Relaxed structures from a DFT study of an O vacancy holding one H in amorphous In-Ga-Zn oxide (In:Ga:Zn = 2:1:3)

They can include metastable forms and reference structures, such as a clean host or a free molecule. Learned potentials proposed many of the starting structures, and made any amorphous part.

A periodic cell (Ga12HIn24O89Zn36, charge +1), relaxed in r2SCAN:
162
Lattice="12.5641 0 0 0 12.5641 0 0 0 12.5641" pbc="T T T"
In 9.784 1.514 0.068
O 8.599 10.175 0.162
O 2.782 2.09 0.278
O 3.83 5.024 0.281
O 0.846 6.917 0.399
Zn 4.214 9.75 0.521
O 10.161 5.536 0.612
O 6.556 5.605 0.733
In 0.31 8.901 0.706
O 3.981 11.898 0.705
O 0.67 0.355 0.834
O 5.856 2.329 0.836
H 8.695 3.063 0.8
Zn 2.601 6.405 0.837
Ga 0.896 2.197 0.894
O 3.954 7.863 0.957
O 11.474 2.538 1.123
Zn 1.985 11.568 1.094
Ga 11.626 12.293 1.47
O 11.65 10.427 1.635
In 5.193 4.215 1.69
O 7.114 8.279 1.711
O 9.813 0.239 1.803
Zn 8.861 11.123 1.865
O 6.965 11.763 1.894
Zn 6.554 1.131 2.111
Ga 10.521 6.172 2.288
O 11.366 7.856 2.283
Zn 6.589 9.885 2.543
Zn 4.194 11.925 2.644
O 1.569 8.776 2.65
O 4.619 9.94 2.695
O 1.126 2.683 2.793
O 2.404 6.038 2.804
Zn 11.759 3.368 2.859
In 7.102 6.577 2.873
O 6.879 4.29 3.049
O 11.948 5.275 3.03
O 2.257 11.803 3.042
In 3.775 7.8 3.086
Ga 10.935 9.457 3.111
O 5.091 6.179 3.153
In 0.614 6.961 3.176
O 11.868 0.228 3.427
O 4.085 3.478 3.384
Zn 2.249 4.207 3.396
O 9.101 6.067 3.382
O 9.207 9.958 3.4
Zn 9.995 1.133 3.543
O 7.865 1.679 3.458
O 5.289 0.542 3.688
Ga 8.303 3.459 3.84
O 10.158 3.049 3.965
In 1.164 0.815 4.13
In 1.606 10.087 4.271
Ga 4.481 2.016 4.474
Zn 5.547 4.607 4.596
O 11.947 10.008 4.561
O 6.798 10.476 4.565
In 7.378 12.515 4.577
Zn 4.828 10.235 4.659
O 7.202 7.717 4.769
O 3.376 8.887 4.934
O 9.434 0.006 5.049
Ga 8.378 9.177 4.959
Zn 11.221 11.776 5.102
O 0.327 7.42 5.188
O 9.912 8.026 5.226
O 2.854 1.56 5.25
O 8.183 4.631 5.268
O 1.624 4.873 5.338
Ga 9.318 6.261 5.338
O 5.682 2.78 5.6
O 1.39 11.648 5.601
O 0.059 2.247 5.795
Zn 10.898 3.241 5.848
O 5.008 5.73 6.02
Ga 0.107 5.79 5.955
Zn 11.582 8.623 5.995
Zn 1.777 3.023 6.149
O 10.893 5.271 6.114
Zn 3.195 5.556 6.43
O 4.462 11.117 6.367
In 6.394 7.077 6.642
Zn 3.073 12.562 6.618
O 7.244 0.163 6.656
O 8.375 9.923 6.699
Zn 9.384 0.58 7.02
O 11.328 12.343 6.978
Zn 6.161 1.676 7.119
O 8.356 6.447 7.082
O 9.611 2.624 7.166
In 8.149 4.233 7.224
In 3.645 9.25 7.152
In 6.517 10.818 7.167
O 1.585 9.308 7.291
O 2.827 3.897 7.529
O 5.658 8.826 7.495
In 0.395 11.094 7.533
Zn 12.375 1.403 7.566
O 11.481 9.406 7.748
O 0.385 6.249 7.779
O 3.156 7.078 7.815
O 1.621 0.327 7.87
O 4.517 0.868 7.936
Ga 1.413 7.709 8.198
O 7.06 2.879 8.368
In 9.43 9.319 8.374
O 12.163 3.746 8.625
O 6.244 5.889 8.743
In 3.809 2.536 8.813
Zn 1.39 4.378 8.809
In 11.104 5.558 8.772
O 9.238 0.639 9.051
O 9.131 4.762 9.097
O 3.83 10.075 9.246
O 10.213 7.463 9.258
O 6.393 11.293 9.262
In 9.129 2.637 9.446
In 8.129 6.7 9.402
O 12.164 1.132 9.516
In 4.148 6.123 9.462
O 7.681 8.709 9.46
Zn 4.596 12.146 9.48
Zn 6.361 4.154 9.661
O 0.298 10.918 9.702
Zn 1.448 0.62 9.788
Zn 11.896 9.134 9.773
O 2.078 2.55 9.924
In 5.729 9.259 9.941
O 9.744 10.738 9.905
Zn 8.098 11.959 9.944
O 1.143 8.212 9.953
Zn 11.006 12.278 9.977
O 4.494 4.067 10.058
O 2.214 5.49 10.219
Zn 12.264 2.83 10.391
In 2.122 10.201 10.452
O 2.888 12.256 10.675
O 11.653 5.699 10.841
O 4.92 7.483 10.766
O 5.018 1.241 10.858
O 10.353 2.913 11.139
O 7.459 3.381 11.058
Zn 0.818 6.562 11.068
In 2.765 3.796 11.529
O 8.418 6.793 11.542
Zn 10.412 7.098 11.454
O 7.767 0.516 11.745
Ga 6.509 1.908 11.726
O 11.371 8.817 11.689
Zn 10.261 10.444 11.843
O 5.852 9.903 11.975
O 10.868 12.323 12.04
Ga 3.681 0.701 12.064
O 0.679 3.529 12.081
Zn 11.459 4.301 12.388
In 8.276 4.785 12.501
Zn 5.242 6.791 12.527
Zn 7.747 8.442 12.481
O 1.995 9.977 12.525
Zn 6.974 11.377 12.474

A periodic cell (Ga12HIn24O89Zn36, charge +1), relaxed in HSE06:
162
Lattice="12.5641 0 0 0 12.5641 0 0 0 12.5641" pbc="T T T"
In 9.796 1.529 0.077
O 8.607 10.167 0.17
O 2.772 2.083 0.26
O 3.817 5.005 0.298
O 0.856 6.943 0.394
Zn 4.221 9.748 0.538
O 10.118 5.47 0.646
O 6.557 5.594 0.727
In 0.31 8.909 0.699
O 3.967 11.905 0.706
O 0.663 0.355 0.835
O 5.878 2.333 0.849
H 8.675 3.006 0.766
Ga 0.891 2.197 0.891
Zn 2.598 6.403 0.86
O 3.947 7.863 0.981
O 11.481 2.524 1.12
Zn 1.982 11.574 1.09
Ga 11.629 12.299 1.482
O 11.647 10.429 1.627
In 5.21 4.212 1.688
O 7.109 8.268 1.724
O 9.825 0.235 1.802
Zn 8.871 11.12 1.872
O 6.977 11.752 1.905
Zn 6.559 1.121 2.123
Ga 10.508 6.165 2.286
O 11.352 7.852 2.275
Zn 6.592 9.879 2.565
Zn 4.189 11.918 2.642
O 1.539 8.784 2.651
O 4.623 9.94 2.71
O 1.13 2.681 2.788
Zn 11.76 3.376 2.842
O 2.39 6.058 2.823
In 7.102 6.582 2.892
O 11.948 5.285 3.007
O 2.25 11.8 3.043
O 6.89 4.299 3.051
In 3.776 7.792 3.098
Ga 10.939 9.455 3.1
O 5.096 6.187 3.151
In 0.597 6.973 3.176
O 11.876 0.226 3.433
O 4.092 3.481 3.373
Zn 2.253 4.214 3.389
O 9.1 6.106 3.396
O 9.212 9.942 3.408
Zn 9.991 1.126 3.543
O 7.856 1.67 3.481
O 5.283 0.54 3.685
Ga 8.301 3.447 3.84
O 10.156 3.043 3.944
In 1.167 0.808 4.12
In 1.605 10.089 4.259
Ga 4.478 2.015 4.458
Zn 5.54 4.598 4.593
O 11.944 9.999 4.554
O 6.805 10.486 4.579
In 7.378 12.513 4.595
Zn 4.84 10.212 4.679
O 7.189 7.734 4.771
O 3.366 8.886 4.924
Ga 8.384 9.173 4.977
O 9.43 0.005 5.053
Zn 11.221 11.771 5.099
O 2.849 1.559 5.229
O 0.312 7.414 5.181
O 8.21 4.61 5.267
O 1.619 4.878 5.344
Ga 9.326 6.253 5.343
O 9.898 8.022 5.278
O 5.665 2.773 5.593
O 1.385 11.637 5.589
O 0.053 2.243 5.793
Zn 10.895 3.246 5.831
O 5.005 5.73 6.013
Ga 0.108 5.796 5.963
Zn 11.581 8.629 6.001
Zn 1.769 3.025 6.128
O 10.9 5.269 6.098
Zn 3.197 5.552 6.448
O 4.461 11.108 6.382
Zn 3.083 0 6.605
In 6.387 7.069 6.627
O 7.228 0.152 6.658
O 8.378 9.924 6.714
Zn 9.391 0.584 7.019
O 11.337 12.313 6.978
Zn 6.161 1.682 7.118
O 8.327 6.42 7.07
O 9.631 2.624 7.172
In 8.179 4.229 7.219
In 3.649 9.247 7.162
In 6.519 10.804 7.172
O 1.6 9.302 7.29
O 5.654 8.819 7.448
Zn 12.384 1.37 7.544
O 2.799 3.891 7.529
In 0.417 11.09 7.522
O 1.632 0.326 7.85
O 0.371 6.271 7.782
O 3.156 7.067 7.838
O 11.489 9.407 7.771
O 4.517 0.898 7.951
Ga 1.419 7.713 8.204
O 7.085 2.889 8.35
In 9.433 9.314 8.381
O 12.166 3.785 8.651
In 3.76 2.54 8.807
Zn 1.39 4.409 8.816
In 11.101 5.565 8.796
O 6.233 5.887 8.762
O 9.226 0.659 9.053
O 9.133 4.764 9.092
O 10.169 7.444 9.235
O 3.848 10.031 9.252
O 6.394 11.282 9.254
In 9.141 2.651 9.442
In 8.105 6.695 9.391
O 7.663 8.7 9.431
O 12.169 1.128 9.492
In 4.153 6.125 9.483
Zn 4.632 12.178 9.494
Zn 6.344 4.129 9.641
O 0.379 10.946 9.681
Zn 1.444 0.58 9.772
Zn 11.939 9.21 9.778
O 2.063 2.539 9.941
O 9.745 10.743 9.89
Zn 8.09 11.974 9.945
O 4.474 4.058 10.037
O 1.153 8.224 9.95
In 5.736 9.256 9.961
Zn 10.959 12.33 9.97
O 2.222 5.495 10.238
Zn 12.283 2.817 10.38
In 2.163 10.194 10.456
O 2.917 12.25 10.66
O 4.934 7.474 10.776
O 5.036 1.239 10.884
O 11.644 5.734 10.853
O 10.363 2.904 11.124
O 7.453 3.388 11.058
Zn 0.82 6.58 11.07
Zn 10.402 7.151 11.382
In 2.757 3.792 11.532
O 8.428 6.799 11.534
O 7.759 0.5 11.74
Ga 6.526 1.907 11.744
O 11.382 8.851 11.668
Zn 10.254 10.47 11.836
O 5.839 9.913 11.973
O 10.854 12.347 12.027
Ga 3.683 0.701 12.058
O 0.676 3.535 12.086
Zn 11.446 4.306 12.367
In 8.263 4.793 12.482
Zn 5.222 6.782 12.546
Zn 7.775 8.429 12.514
O 1.987 9.981 12.515
Zn 6.977 11.367 12.494

A periodic cell (Ga12In24O90Zn36), relaxed in r2SCAN:
162
Lattice="12.5641 0 0 0 12.5641 0 0 0 12.5641" pbc="T T T"
In 8.267 4.821 0.009
In 9.732 1.621 0.219
O 2.767 2.075 0.25
O 8.589 10.182 0.158
O 3.804 5.033 0.273
O 0.814 6.918 0.364
O 10.218 5.655 0.523
Zn 4.213 9.77 0.49
O 6.516 5.634 0.743
In 0.288 8.898 0.685
O 3.968 11.884 0.694
O 0.67 0.339 0.825
Zn 2.564 6.402 0.823
Ga 0.908 2.186 0.877
O 5.751 2.329 0.854
O 3.889 7.9 0.891
O 11.54 2.531 1.103
Zn 1.974 11.553 1.1
O 8.72 3.23 1.314
Ga 11.608 12.301 1.441
O 11.642 10.429 1.618
O 7.14 8.305 1.729
O 9.809 0.227 1.845
In 5.123 4.268 1.77
Zn 8.832 11.133 1.865
O 6.935 11.768 1.884
Zn 6.554 1.169 2.111
Ga 10.509 6.189 2.242
O 11.353 7.869 2.275
Zn 6.577 9.901 2.544
O 1.55 8.777 2.646
Zn 4.197 11.937 2.631
O 4.607 9.945 2.683
O 1.133 2.665 2.788
Zn 11.794 3.363 2.838
O 2.351 6.03 2.776
In 7.016 6.582 2.862
O 11.917 5.284 3.004
In 3.719 7.843 3.033
O 2.257 11.796 3.045
O 6.782 4.303 3.093
O 5.006 6.251 3.051
Ga 10.923 9.473 3.094
In 0.583 6.963 3.18
Ga 8.442 3.478 3.27
O 9.047 5.971 3.272
O 11.872 0.195 3.433
O 4.012 3.397 3.351
Zn 2.249 4.205 3.402
O 9.195 9.955 3.395
O 7.845 1.663 3.466
Zn 9.982 1.101 3.589
O 5.278 0.526 3.708
O 10.211 3.014 3.905
In 1.154 0.816 4.129
In 1.585 10.09 4.272
Ga 4.451 2.01 4.467
O 11.927 9.983 4.564
Zn 4.813 10.248 4.648
O 6.788 10.475 4.582
In 7.358 12.539 4.597
O 7.206 7.675 4.766
Zn 6.011 4.4 4.869
O 3.353 8.905 4.92
Ga 8.379 9.139 4.935
O 9.9 7.945 5.147
Zn 11.228 11.765 5.115
O 9.424 12.529 5.072
O 8.198 4.508 5.152
O 0.318 7.397 5.196
O 2.84 1.526 5.267
O 1.633 4.85 5.333
Ga 9.269 6.18 5.256
O 1.365 11.635 5.609
O 5.625 2.661 5.691
O 0.069 2.222 5.797
Zn 10.894 3.198 5.764
Ga 0.104 5.753 5.94
O 5.095 5.648 5.971
Zn 11.531 8.578 5.977
O 10.888 5.224 6.072
Zn 1.783 3 6.156
Zn 3.272 5.494 6.36
O 4.461 11.111 6.371
Zn 3.063 12.55 6.627
O 7.275 0.118 6.693
In 6.407 7.043 6.658
O 8.388 9.86 6.681
Zn 9.394 0.556 7.043
O 8.362 6.357 7.032
O 11.322 12.336 6.998
In 8.285 4.144 7.14
In 3.639 9.241 7.132
In 6.532 10.77 7.148
Zn 6.193 1.606 7.2
O 9.71 2.564 7.177
O 1.583 9.291 7.289
O 2.859 3.881 7.515
O 5.648 8.801 7.467
In 0.384 11.084 7.54
Zn 12.339 1.421 7.591
O 11.47 9.39 7.723
O 0.382 6.22 7.76
O 3.171 7.041 7.757
O 1.607 0.313 7.877
O 4.517 0.835 7.959
Ga 1.428 7.672 8.161
O 7.11 2.89 8.355
In 9.435 9.323 8.387
O 12.182 3.712 8.63
O 6.242 5.91 8.745
In 3.85 2.532 8.811
Zn 1.41 4.334 8.799
In 11.118 5.532 8.756
O 9.227 0.653 9.088
O 9.151 4.734 9.071
O 10.214 7.444 9.234
O 3.83 10.055 9.235
O 6.397 11.27 9.251
In 4.153 6.116 9.438
In 8.152 6.673 9.384
O 7.67 8.68 9.4
In 9.095 2.637 9.527
Zn 4.595 12.113 9.484
O 12.168 1.129 9.553
Zn 6.404 4.168 9.644
O 0.283 10.89 9.7
Zn 1.459 0.63 9.787
Zn 11.9 9.103 9.757
O 2.112 2.545 9.907
O 1.152 8.187 9.916
In 5.735 9.24 9.934
O 9.723 10.75 9.912
O 4.531 4.066 10.05
Zn 8.076 11.974 9.971
Zn 10.973 12.313 10.035
O 2.229 5.477 10.189
Zn 12.231 2.834 10.419
In 2.115 10.187 10.434
O 2.893 12.24 10.667
O 11.675 5.686 10.799
O 4.89 7.486 10.752
O 5.022 1.246 10.854
Zn 0.831 6.547 11.037
O 7.465 3.397 11.101
O 10.32 2.934 11.207
In 2.781 3.79 11.517
O 8.393 6.809 11.524
Zn 10.42 7.071 11.472
O 11.353 8.819 11.666
O 7.742 0.546 11.772
Ga 6.48 1.941 11.776
Zn 10.256 10.458 11.85
O 5.854 9.913 11.955
Ga 3.688 0.694 12.056
O 0.692 3.542 12.056
O 10.814 12.36 12.076
Zn 11.472 4.318 12.401
Zn 5.194 6.785 12.521
Zn 7.748 8.438 12.492
O 1.956 9.984 12.504
Zn 6.967 11.394 12.472

A periodic cell (Ga12HIn24O89Zn36, charge -1), relaxed in r2SCAN:
162
Lattice="12.5641 0 0 0 12.5641 0 0 0 12.5641" pbc="T T T"
In 9.934 1.398 0.026
O 8.56 10.158 0.075
In 8.325 4.714 0.224
Zn 5.49 7.146 0.189
O 2.706 1.997 0.296
O 3.647 4.8 0.523
O 0.906 6.936 0.458
Zn 4.058 9.806 0.461
H 8.325 1.836 0.639
O 10.412 5.675 0.624
O 5.784 2.235 0.74
In 0.292 8.903 0.727
O 3.929 11.943 0.723
O 6.468 5.601 0.802
O 0.566 0.32 0.875
Ga 0.858 2.163 0.907
Zn 2.676 6.381 0.889
O 3.888 7.925 0.972
Zn 1.972 11.62 1.117
O 11.457 2.536 1.171
O 6.973 8.248 1.432
Zn 7.056 1.178 1.731
In 5.246 4.101 1.659
O 11.718 10.393 1.773
Zn 8.893 11.068 1.769
O 7.007 11.764 1.836
Ga 11.726 12.234 1.829
O 9.943 0.114 1.86
Ga 10.545 6.132 2.379
O 11.375 7.822 2.358
Zn 6.556 9.869 2.406
Zn 4.26 12.048 2.613
O 1.573 8.81 2.695
O 4.614 10.02 2.679
O 1.15 2.689 2.811
Zn 11.8 3.381 2.9
Ga 8.492 3.764 2.916
O 2.425 6.07 2.887
In 7.109 6.676 2.884
In 3.71 7.94 3.092
O 2.273 11.87 3.065
O 11.967 5.278 3.209
O 8.998 5.802 3.25
O 5.088 6.429 3.198
In 0.631 6.971 3.209
Ga 10.902 9.396 3.176
O 7.911 1.805 3.324
O 6.733 4.332 3.258
O 9.149 9.858 3.305
Zn 2.257 4.228 3.415
Zn 9.892 1.239 3.532
O 4.115 3.534 3.505
O 11.913 0.325 3.596
O 5.273 0.548 3.81
O 10.122 3.167 3.902
In 1.242 0.88 4.21
In 1.591 10.149 4.284
In 7.308 0.054 4.453
Zn 5.316 4.929 4.472
O 6.79 10.538 4.516
Ga 4.582 2.074 4.562
O 11.913 10.036 4.595
Zn 4.824 10.318 4.627
O 7.137 7.827 4.754
Ga 8.348 9.221 4.929
O 9.379 12.554 4.944
O 3.353 8.972 4.955
O 9.923 7.986 5.094
Zn 11.168 11.8 5.123
O 0.338 7.422 5.225
O 2.925 1.615 5.336
O 1.643 4.869 5.418
O 1.38 11.677 5.624
O 0.058 2.303 5.817
O 5.823 2.604 5.807
Zn 10.854 3.288 5.787
O 7.858 5.342 5.772
Ga 9.361 6.405 5.866
Ga 0.134 5.798 6.006
Zn 11.566 8.614 5.977
O 4.97 5.714 6.114
Zn 1.794 3.036 6.244
O 10.901 5.31 6.275
O 4.461 11.096 6.386
In 7.623 3.486 6.473
O 7.263 0.117 6.587
Zn 3.177 5.548 6.579
O 8.461 10.017 6.635
In 6.526 6.946 6.684
Zn 3.036 12.527 6.651
O 9.426 2.55 6.854
Zn 9.332 0.508 6.956
In 6.539 10.744 7.043
O 11.289 12.349 6.987
In 3.683 9.201 7.156
O 1.602 9.294 7.324
Zn 6.058 1.328 7.366
O 8.562 7.271 7.425
O 5.721 8.76 7.533
Zn 12.379 1.398 7.556
O 2.88 3.857 7.621
In 0.331 11.037 7.554
O 11.435 9.356 7.706
O 0.429 6.235 7.827
O 1.558 0.256 7.886
O 3.18 7.083 7.923
O 4.36 0.784 8.022
Ga 1.428 7.711 8.253
In 9.35 9.146 8.334
O 6.959 2.789 8.364
O 12.194 3.702 8.583
In 11.122 5.525 8.797
O 6.264 5.957 8.758
Zn 1.415 4.329 8.886
O 9.152 4.789 8.95
O 9.206 0.745 8.971
In 3.91 2.536 8.957
O 6.347 11.227 9.112
O 3.774 10.015 9.243
In 9.026 2.756 9.397
O 12.164 1.112 9.494
In 8.187 6.617 9.503
O 10.374 7.492 9.453
Zn 4.526 11.992 9.482
Zn 6.451 4.214 9.605
In 4.194 6.138 9.598
O 9.648 10.72 9.719
O 0.207 10.813 9.695
Zn 1.441 0.629 9.786
Zn 11.815 9.006 9.782
Zn 8.048 11.966 9.794
Zn 10.894 12.298 9.811
In 5.715 9.219 9.916
O 2.102 2.533 9.953
O 1.133 8.178 10.012
O 7.729 8.638 9.963
O 4.579 4.103 10.151
O 2.251 5.456 10.287
Zn 12.197 2.813 10.367
In 2.047 10.174 10.446
O 2.838 12.205 10.683
O 4.886 1.328 10.764
O 11.758 5.603 10.825
O 4.965 7.49 10.896
O 7.481 3.36 11.047
O 10.336 2.916 11.127
Zn 0.858 6.53 11.137
O 7.462 0.324 11.441
Ga 6.475 1.883 11.594
In 2.738 3.747 11.591
O 8.502 6.573 11.612
Zn 10.517 6.991 11.579
Zn 10.198 10.445 11.675
O 11.336 8.822 11.776
O 10.773 12.278 11.796
O 5.565 10.077 11.85
Ga 3.663 0.69 12.033
O 0.645 3.452 12.076
Zn 7.927 8.398 12.173
Zn 11.446 4.262 12.392
Zn 6.879 11.314 12.393
O 1.95 10.016 12.541

A periodic cell (Ga12HIn24O89Zn36, charge -1), relaxed in HSE06:
162
Lattice="12.5641 0 0 0 12.5641 0 0 0 12.5641" pbc="T T T"
In 9.967 1.411 0.037
O 8.579 10.153 0.08
In 8.312 4.729 0.233
Zn 5.477 7.154 0.203
O 2.693 1.985 0.283
O 3.627 4.769 0.549
O 0.921 6.956 0.457
Zn 4.055 9.806 0.461
H 8.338 1.814 0.593
O 10.412 5.68 0.615
O 5.805 2.237 0.743
In 0.298 8.905 0.724
O 3.917 11.949 0.714
O 6.447 5.598 0.794
O 0.551 0.321 0.88
Ga 0.854 2.161 0.907
Zn 2.679 6.372 0.914
O 3.877 7.927 0.988
Zn 1.965 11.628 1.107
O 11.464 2.536 1.166
O 6.971 8.245 1.442
In 5.258 4.087 1.646
Zn 7.067 1.159 1.726
O 11.736 10.394 1.778
Zn 8.904 11.064 1.776
O 7.018 11.747 1.832
O 9.959 0.111 1.86
Ga 11.736 12.234 1.861
Ga 10.544 6.138 2.363
O 11.379 7.822 2.366
Zn 6.551 9.867 2.424
Zn 4.247 12.044 2.606
O 1.565 8.807 2.712
O 4.608 10.024 2.69
O 1.151 2.684 2.809
Zn 11.8 3.388 2.89
Ga 8.482 3.776 2.888
O 2.414 6.08 2.905
In 7.101 6.684 2.891
In 3.694 7.955 3.097
O 2.26 11.871 3.062
O 6.727 4.342 3.248
O 11.966 5.285 3.181
O 8.978 5.8 3.184
O 5.087 6.473 3.217
In 0.623 6.974 3.222
Ga 10.915 9.398 3.172
O 7.895 1.793 3.324
O 9.164 9.849 3.317
Zn 2.264 4.226 3.403
Zn 9.865 1.24 3.529
O 4.122 3.533 3.499
O 11.922 0.327 3.612
O 5.264 0.537 3.813
O 10.11 3.172 3.87
In 1.248 0.874 4.209
In 1.592 10.156 4.279
In 7.297 0.054 4.465
Zn 5.295 4.95 4.45
O 6.797 10.539 4.517
Ga 4.588 2.072 4.552
O 11.915 10.034 4.593
Zn 4.835 10.304 4.641
O 7.142 7.824 4.76
Ga 8.356 9.207 4.937
O 9.367 12.55 4.939
O 3.345 8.983 4.955
O 9.917 7.97 5.119
Zn 11.16 11.8 5.125
O 0.331 7.412 5.228
O 2.925 1.616 5.32
O 1.648 4.875 5.435
O 1.38 11.673 5.615
O 0.055 2.308 5.822
O 5.841 2.585 5.788
Zn 10.846 3.299 5.766
O 7.88 5.344 5.787
Ga 9.373 6.405 5.92
Ga 0.146 5.803 6.03
Zn 11.566 8.615 5.974
O 4.992 5.693 6.123
Zn 1.796 3.04 6.232
O 10.915 5.311 6.277
In 7.618 3.487 6.449
O 4.465 11.086 6.402
O 7.25 0.097 6.588
Zn 3.2 5.53 6.603
O 8.45 9.994 6.646
Zn 3.043 12.529 6.644
In 6.53 6.942 6.685
O 9.41 2.551 6.802
Zn 9.325 0.527 6.945
In 6.541 10.728 7.049
O 11.288 12.325 6.992
In 3.687 9.201 7.161
O 1.618 9.29 7.331
Zn 6.066 1.334 7.362
O 8.554 7.27 7.446
Zn 12.386 1.363 7.532
O 5.712 8.751 7.512
O 2.875 3.84 7.63
In 0.338 11.024 7.555
O 11.437 9.355 7.709
O 0.424 6.257 7.839
O 1.563 0.235 7.876
O 3.189 7.071 7.94
O 4.366 0.802 8.027
O 6.971 2.807 8.339
Ga 1.445 7.712 8.26
In 9.354 9.144 8.34
O 12.207 3.738 8.605
In 11.131 5.533 8.827
O 6.271 5.968 8.773
Zn 1.431 4.337 8.903
O 9.184 0.78 8.966
In 3.892 2.53 8.974
O 9.17 4.798 8.974
O 6.341 11.211 9.104
O 3.78 9.997 9.252
In 9.005 2.776 9.424
O 12.165 1.112 9.47
In 8.188 6.621 9.511
O 10.371 7.497 9.453
Zn 4.524 11.983 9.463
Zn 6.437 4.208 9.587
In 4.203 6.139 9.613
O 9.638 10.729 9.701
O 0.24 10.809 9.683
Zn 1.436 0.614 9.771
Zn 11.829 9.011 9.781
Zn 8.039 11.978 9.787
Zn 10.856 12.338 9.792
In 5.718 9.214 9.926
O 2.1 2.526 9.968
O 1.146 8.184 10.01
O 7.722 8.635 9.957
O 4.57 4.105 10.134
O 2.268 5.456 10.309
Zn 12.195 2.805 10.354
In 2.056 10.169 10.444
O 2.845 12.198 10.67
O 4.874 1.349 10.772
O 11.77 5.627 10.834
O 4.968 7.489 10.897
O 7.471 3.353 11.034
O 10.341 2.914 11.124
Zn 0.873 6.543 11.14
O 7.416 0.307 11.427
Ga 6.472 1.88 11.595
In 2.727 3.742 11.601
O 8.499 6.576 11.614
Zn 10.52 7.001 11.58
Zn 10.198 10.46 11.658
O 11.348 8.836 11.776
O 10.749 12.3 11.766
O 5.572 10.056 11.858
Ga 3.654 0.687 12.018
O 0.643 3.447 12.077
Zn 7.926 8.4 12.186
Zn 11.446 4.271 12.375
Zn 6.888 11.296 12.4
O 1.946 10.019 12.533

A periodic cell (Ga12HIn24O89Zn36, charge +1), relaxed in r2SCAN:
162
Lattice="12.5641 0 0 0 12.5641 0 0 0 12.5641" pbc="T T T"
Zn 7.725 8.526 0.071
O 2.824 2.059 0.305
In 8.381 5.101 0.328
O 8.701 10.194 0.259
O 3.811 4.965 0.409
O 0.905 6.913 0.435
Zn 4.257 9.806 0.497
O 10.479 5.762 0.581
O 3.972 11.875 0.636
O 6.005 2.317 0.7
In 0.343 8.893 0.702
O 0.653 0.394 0.843
Ga 0.904 2.216 0.902
Zn 2.648 6.4 0.918
O 6.424 5.825 0.965
O 3.93 7.939 0.995
O 11.418 2.593 1.103
Zn 1.953 11.582 1.051
Ga 11.631 12.299 1.497
In 5.3 4.09 1.581
O 9.814 0.292 1.735
O 11.741 10.447 1.687
O 7.169 8.453 1.905
O 7.01 11.81 1.869
Zn 6.705 1.16 2.041
Zn 8.88 11.157 1.952
Ga 10.547 6.177 2.357
O 11.373 7.858 2.358
Zn 4.156 12.026 2.56
O 8.845 5.583 2.701
O 1.538 8.812 2.68
Zn 6.586 10.04 2.73
O 4.592 10.07 2.699
O 1.105 2.718 2.792
Zn 11.741 3.411 2.848
O 2.421 6.069 2.867
In 6.977 6.717 2.981
O 2.222 11.887 3.005
In 3.643 8.063 3.09
Ga 10.983 9.49 3.099
O 11.906 5.307 3.243
In 0.62 6.97 3.23
O 7.923 1.982 3.321
O 6.604 4.415 3.255
O 11.82 0.282 3.423
O 4.068 3.558 3.447
Zn 2.187 4.238 3.431
O 5.269 0.68 3.492
Zn 9.902 1.294 3.452
O 9.271 9.98 3.486
Ga 8.389 3.875 3.627
O 5.023 6.716 3.696
O 10.173 3.183 3.993
In 1.123 0.874 4.137
In 1.543 10.205 4.24
Zn 5.092 4.966 4.406
Ga 4.513 2.055 4.457
O 11.922 10.022 4.603
In 7.262 0.306 4.664
Zn 4.74 10.455 4.662
O 6.701 10.747 4.652
O 7.278 7.74 4.865
O 9.349 0.162 4.954
O 10.019 7.748 5.04
Ga 8.57 9.043 4.969
O 3.281 9.108 4.956
Zn 11.095 11.825 5.033
O 2.888 1.597 5.249
O 8.296 4.851 5.318
O 0.417 7.359 5.263
O 1.754 4.827 5.403
O 6 2.158 5.571
O 1.329 11.729 5.579
O 0.013 2.296 5.845
Zn 10.741 3.228 5.903
Ga 9.446 6.215 5.91
Zn 11.605 8.538 5.929
Ga 0.234 5.726 6.033
Zn 1.782 2.986 6.229
O 5.39 5.232 6.278
O 11.011 5.226 6.383
O 4.462 11.19 6.439
Zn 2.985 0.001 6.624
In 7.199 3.635 6.562
Zn 3.401 5.416 6.586
O 8.549 9.905 6.603
In 6.5 7.005 6.736
O 7.375 0.039 6.785
O 11.26 12.321 6.928
Zn 9.36 0.514 7.012
O 9.185 2.647 7.002
In 6.616 10.663 7.011
In 3.66 9.3 7.137
O 8.524 6.932 7.335
Zn 5.988 1.12 7.372
O 5.663 8.784 7.418
O 1.614 9.272 7.365
In 0.305 11.005 7.494
Zn 12.366 1.331 7.556
O 2.904 3.817 7.595
O 11.458 9.319 7.649
O 3.282 7.015 7.788
O 1.504 0.215 7.856
O 0.521 6.143 7.857
O 4.254 0.787 8.038
O 6.255 2.882 8.238
Ga 1.526 7.635 8.212
In 9.433 9.213 8.35
O 12.119 3.651 8.661
In 11.135 5.544 8.801
O 6.28 6.013 8.822
In 4.083 2.631 8.924
Zn 1.406 4.27 8.854
O 9.301 0.715 9.03
O 9.136 4.813 9.132
In 9.418 2.752 9.185
O 6.399 11.268 9.161
O 3.832 10.032 9.273
O 10.366 7.507 9.399
Zn 4.511 11.992 9.431
O 12.197 1.086 9.53
O 7.697 8.696 9.46
Zn 6.518 4.267 9.588
In 4.186 6.129 9.564
In 8.221 6.697 9.558
Zn 1.533 0.694 9.71
Zn 11.893 8.943 9.74
O 0.192 10.773 9.658
O 9.72 10.728 9.838
Zn 8.128 11.964 9.8
O 2.219 2.551 9.923
In 5.777 9.268 9.941
O 1.208 8.14 9.961
Zn 11.115 12.15 9.95
O 2.26 5.439 10.235
O 4.659 4.146 10.274
Zn 12.324 2.765 10.44
In 2.052 10.161 10.424
O 7.541 2.997 10.667
O 2.809 12.199 10.665
O 4.98 1.163 10.788
O 11.745 5.639 10.818
O 4.849 7.57 10.819
O 10.385 2.856 11.095
Zn 0.877 6.511 11.113
H 8.04 3.478 11.389
Ga 6.512 1.714 11.6
In 2.813 3.786 11.571
Zn 10.531 7.075 11.582
O 7.827 0.413 11.695
O 8.457 6.966 11.703
O 11.441 8.819 11.725
Zn 10.255 10.375 11.768
Ga 3.626 0.664 12
O 5.946 9.855 11.999
O 10.967 12.211 12.014
O 0.711 3.494 12.08
Zn 11.42 4.265 12.345
In 9.871 1.37 12.447
O 1.984 9.99 12.51
Zn 7.072 11.325 12.487
Zn 5.237 6.913 12.552
